Relaxed structures from a DFT study of the aqueous oxidation of the Si-Si bond of Si(OH)-Si under the dimer of a nine-atom cage cut from Si(100) and capped with H (a cluster model of silicon) by peracetic acid; 3 further explicit waters

They can include metastable forms and fragments. Learned potentials proposed many of the starting structures.

The reactants' complex (2 C, 24 H, 7 O and 9 Si atoms, singlet), relaxed in B3LYP-D4 in a continuum of water:
42
pbc="F F F"
O -1.48 1.028 -1.513
Si -0.49 1.397 -0.215
Si -1.599 2.389 1.612
Si -0.096 1.902 3.353
Si 0.137 -0.41 3.015
Si 0.658 -0.471 0.724
Si 2.937 0.093 0.593
Si 2.819 2.428 0.817
Si 1.958 2.972 2.939
Si 1.214 2.892 -0.836
O -0.549 0.255 -3.829
O 0.613 -0.456 -3.394
C 0.354 -1.723 -2.996
C 1.628 -2.449 -2.697
O -0.771 -2.174 -2.92
O -2.959 -2.395 0.697
O -3.623 -0.356 -0.948
O -1.392 -3.998 -0.88
H -2.315 0.499 -1.308
H -2.905 1.723 1.879
H -1.845 3.844 1.419
H -0.608 2.271 4.703
H 1.18 -1.047 3.864
H -1.163 -1.09 3.282
H 0.322 -1.763 0.072
H 3.517 -0.255 -0.733
H 3.752 -0.569 1.649
H 4.115 3.128 0.593
H 2.942 2.573 3.985
H 1.773 4.447 3.035
H 1.764 2.557 -2.179
H 0.755 4.307 -0.852
H -0.932 0.593 -2.956
H 1.452 -3.164 -1.883
H 1.913 -3.008 -3.604
H 2.439 -1.756 -2.439
H -2.44 -2.137 1.474
H -2.368 -2.99 0.17
H -3.391 -1.081 -0.308
H -4.274 0.194 -0.487
H -1.155 -3.451 -1.66
H -1.888 -4.749 -1.24

The products' complex (2 C, 24 H, 7 O and 9 Si atoms, singlet), relaxed in B3LYP-D4 in a continuum of water:
42
pbc="F F F"
O -2.156 -1.275 0.507
Si -1.031 -0.704 -0.554
Si -1.27 -1.772 -2.646
Si -0.669 -0.056 -4.134
Si -1.835 1.761 -3.198
Si -1.181 1.632 -0.941
Si 0.993 2.525 -0.912
Si 2.364 0.851 -1.825
Si 1.641 0.367 -4.011
Si 2.068 -1.03 -0.442
O 0.478 -1.061 0.034
O -0.039 1.305 2.796
C 1.042 0.782 3.074
C 2.349 1.515 2.974
O 1.163 -0.467 3.469
O -0.981 -1.867 3.874
O -2.483 0.167 2.71
O -1.406 -3.64 1.796
H -2.35 -0.724 1.32
H -2.687 -2.163 -2.882
H -0.41 -2.981 -2.76
H -1.05 -0.34 -5.546
H -1.478 3.066 -3.817
H -3.302 1.554 -3.356
H -2.108 2.34 -0.015
H 1.049 3.761 -1.741
H 1.439 2.872 0.461
H 3.801 1.245 -1.859
H 2.392 -0.813 -4.525
H 1.962 1.524 -4.894
H 2.382 -2.298 -1.153
H 2.902 -0.958 0.781
H -1.71 -2.888 1.241
H 2.178 2.594 2.882
H 2.882 1.159 2.079
H 2.979 1.293 3.847
H 0.277 -0.969 3.567
H -1.721 -1.261 3.667
H -3.194 0.819 2.795
H -1.627 0.663 2.774
H -0.591 -3.948 1.37
H -1.059 -2.578 3.191

An intermediate (2 C, 24 H, 7 O and 9 Si atoms, singlet), relaxed in B3LYP-D4 in a continuum of water:
42
pbc="F F F"
O 1.559 0.312 1.586
Si 0.881 -0.057 0.037
Si 3.104 -0.076 -1.059
Si 2.788 0.753 -3.233
Si 1.503 2.643 -2.702
Si -0.082 1.707 -1.246
Si -1.586 0.585 -2.666
Si -0.403 -1.381 -3.157
Si 1.473 -0.775 -4.433
Si 0.275 -2.123 -1.023
O -0.716 -0.425 0.91
O -1.166 0.638 1.846
C -2.48 0.637 2.079
C -3.365 -0.272 1.295
O -2.859 1.408 2.958
O 0.761 -0.371 3.917
O -0.753 1.501 4.832
O -0.731 -2.243 2.974
H 2.49 0.58 1.578
H 3.808 -1.397 -1.103
H 4.081 0.855 -0.398
H 4.028 1.076 -3.999
H 0.878 3.316 -3.876
H 2.364 3.651 -2.017
H -0.787 2.736 -0.427
H -2.863 0.261 -1.97
H -1.934 1.361 -3.891
H -1.214 -2.396 -3.893
H 1.033 -0.195 -5.735
H 2.28 -1.989 -4.747
H 1.443 -3.043 -1.142
H -0.836 -2.925 -0.434
H -0.765 -1.787 2.099
H -3.202 -0.125 0.219
H -3.108 -1.317 1.523
H -4.41 -0.075 1.562
H 1.103 -0.044 3.003
H 0.151 0.361 4.299
H -1.533 1.577 4.235
H -1.116 1.31 5.712
H 0.172 -1.172 3.674
H -0.269 -3.081 2.814

A reactant or product on its own (14 H, 2 O and 9 Si atoms, singlet), relaxed in B3LYP-D4 in a continuum of water:
25
pbc="F F F"
O 0.948 -1.892 -2.969
Si 0.695 -1.006 -1.596
O 1.874 -1.374 -0.494
Si 2.445 -0.962 1.01
Si 0.624 -0.163 2.265
Si 0.079 2.038 1.635
Si -0.701 2.203 -0.578
Si -2.503 0.715 -0.839
Si -1.433 -1.367 -0.604
Si -1.105 -1.651 1.705
Si 0.853 1.294 -2.091
H 0.721 -2.836 -2.97
H 3.524 0.047 0.852
H 3.027 -2.185 1.616
H 0.95 -0.193 3.719
H 1.282 2.899 1.812
H -0.982 2.549 2.547
H -1.05 3.62 -0.877
H -3.102 0.866 -2.194
H -3.574 0.915 0.174
H -2.191 -2.493 -1.218
H -0.671 -3.041 2.019
H -2.356 -1.371 2.461
H 2.235 1.811 -1.902
H 0.412 1.578 -3.484
